Relaxed structures from a DFT study of these cases:
- solid Rh(C15H27Si)(C6H10) (C15H27Si has SMILES Cc1c(C)c([Si](C)(C)C(C)(C)C)[c-](C)c1C, C6H10 has SMILES C=C(C)C(=C)C); molecular crystal, 2 formula units per primitive cell
- gaseous Rh(C15H27Si)(C6H10) (C15H27Si has SMILES Cc1c(C)c([Si](C)(C)C(C)(C)C)[c-](C)c1C, C6H10 has SMILES C=C(C)C(=C)C); 2 formula units per primitive cell

They can include metastable forms, forms that only their symmetry keeps from distorting, and reference structures, such as a clean host or a free molecule. Many lattices were held, and may come from another functional.

The crystal (Rh(C15H27Si)(C6H10)), relaxed in rev-vdW-DF2 with the lattice free:
{"group": "P-1", "cell": {"a": 8.805, "b": 9.61, "c": 12.825, "alpha": 80.15, "beta": 81.25, "gamma": 83.06}, "sites": [["C", "2i", 0.0323, 0.7853, 0.6783], ["C", "2i", 0.0351, 0.2795, 0.4039], ["C", "2i", 0.0695, 0.46, 0.1413], ["C", "2i", 0.091, 0.1091, 0.2721], ["C", "2i", 0.091, 0.3326, 0.6746], ["C", "2i", 0.1652, 0.7245, 0.8932], ["C", "2i", 0.1705, 0.8642, 0.6206], ["C", "2i", 0.239, 0.3926, 0.6792], ["C", "2i", 0.2566, 0.5175, 0.7253], ["C", "2i", 0.2694, 0.1651, 0.9165], ["C", "2i", 0.2897, 0.8197, 0.1283], ["C", "2i", 0.3302, 0.5948, 0.3921], ["C", "2i", 0.3877, 0.3386, 0.6296], ["C", "2i", 0.4181, 0.2172, 0.5678], ["C", "2i", 0.4221, 0.5321, 0.7075], ["C", "2i", 0.4291, 0.1181, 0.8857], ["C", "2i", 0.4604, 0.793, 0.0941], ["C", "2i", 0.4741, 0.331, 0.9521], ["C", "2i", 0.4762, 0.9951, 0.8258], ["C", "2i", 0.4993, 0.5753, 0.3531], ["C", "2i", 0.4998, 0.3551, 0.2595], ["H", "2i", 0.0094, 0.3389, 0.7477], ["H", "2i", 0.0272, 0.5611, 0.0953], ["H", "2i", 0.0339, 0.3901, 0.6066], ["H", "2i", 0.0457, 0.0559, 0.2152], ["H", "2i", 0.0505, 0.6441, 0.5584], ["H", "2i", 0.0633, 0.7723, 0.9408], ["H", "2i", 0.0709, 0.1952, 0.4684], ["H", "2i", 0.1118, 0.2203, 0.6639], ["H", "2i", 0.132, 0.0253, 0.3353], ["H", "2i", 0.1336, 0.9483, 0.5563], ["H", "2i", 0.1379, 0.3346, 0.3683], ["H", "2i", 0.1405, 0.3972, 0.0839], ["H", "2i", 0.1456, 0.4835, 0.1954], ["H", "2i", 0.1831, 0.1131, 0.8875], ["H", "2i", 0.1927, 0.1611, 0.2292], ["H", "2i", 0.222, 0.9161, 0.6754], ["H", "2i", 0.2271, 0.6446, 0.9482], ["H", "2i", 0.2307, 0.1981, 0.9947], ["H", "2i", 0.2334, 0.7223, 0.1328], ["H", "2i", 0.2372, 0.9018, 0.0693], ["H", "2i", 0.2412, 0.8087, 0.8605], ["H", "2i", 0.2612, 0.5539, 0.3414], ["H", "2i", 0.2619, 0.792, 0.5836], ["H", "2i", 0.2626, 0.8563, 0.2064], ["H", "2i", 0.2892, 0.7077, 0.3926], ["H", "2i", 0.3039, 0.5388, 0.4746], ["H", "2i", 0.3351, 0.1377, 0.5967], ["H", "2i", 0.3746, 0.3843, 0.2628], ["H", "2i", 0.3814, 0.9784, 0.7837], ["H", "2i", 0.3825, 0.3249, 0.0204], ["H", "2i", 0.4087, 0.2541, 0.4823], ["H", "2i", 0.421, 0.9888, 0.2338], ["H", "2i", 0.4469, 0.5891, 0.0483], ["H", "2i", 0.4558, 0.6622, 0.8225], ["H", "2i", 0.4651, 0.8373, 0.4271], ["H", "2i", 0.4834, 0.7476, 0.6877], ["H", "2i", 0.4982, 0.1035, 0.1188], ["Rh", "2i", 0.3831, 0.3273, 0.8072], ["Si", "2i", 0.0995, 0.6386, 0.7884]]}

A free molecule (21 C, 37 H, 1 Rh and 1 Si atoms), relaxed in rev-vdW-DF2:
60
pbc="F F F"
H -2.113 -3.596 1.182
H -2.861 -2.156 0.439
H -3.716 -3.046 1.724
H -3.998 -0.931 3.034
H -2.604 0.088 3.465
H -3.147 -0.012 1.768
H -2.929 -2.941 4.117
H -1.504 -1.98 4.575
H -1.303 -3.486 3.642
H 2.056 4.011 -1.197
H 3.6 3.758 -2.037
H 2.078 3.286 -2.824
H 3.984 0.881 -3.819
H 2.317 1.49 -3.937
H 2.626 -0.263 -3.845
H -0.867 2.974 -2.875
H -0.825 3.674 -1.245
H -2.348 3.035 -1.896
H -1.934 -0.067 -3.818
H -0.252 -0.625 -3.909
H -0.618 1.107 -4.032
H -0.714 3.216 0.862
H -0.353 1.982 2.081
H -2.027 2.236 1.544
H -1.368 -2.705 -1.518
H 0.279 -2.753 -0.852
H 0.018 -2.271 -2.538
H 0.312 -3.544 1.133
H 1.103 -3.042 2.64
H 1.686 -2.406 1.084
H 1.313 0.39 2.816
H 0.807 -0.825 4.013
H -0.237 0.571 3.682
H 2.255 2.671 0.782
H 3.262 1.138 0.772
H 2.799 -1.402 -1.741
H 3.487 -0.547 -0.273
C -2.72 -2.7 1.388
C -3.001 -0.592 2.694
C -1.938 -2.594 3.769
C 2.601 3.321 -1.858
C 2.948 0.72 -3.469
C -1.257 2.865 -1.852
C -0.898 0.174 -3.519
C -0.975 2.206 1.208
C -0.388 -2.195 -1.518
C 0.782 -2.691 1.645
C 0.444 -0.156 3.216
C -2.082 -1.802 2.46
C 2.589 1.796 0.213
C 2.89 -0.462 -1.186
C 2.728 1.97 -1.209
C 2.891 0.747 -1.967
C -0.942 1.517 -1.285
C -0.781 0.309 -2.033
C -0.796 1.197 0.113
C -0.534 -0.763 -1.101
C -0.578 -0.239 0.261
Si -0.359 -1.2 1.86
Rh 1.107 0.663 -0.831
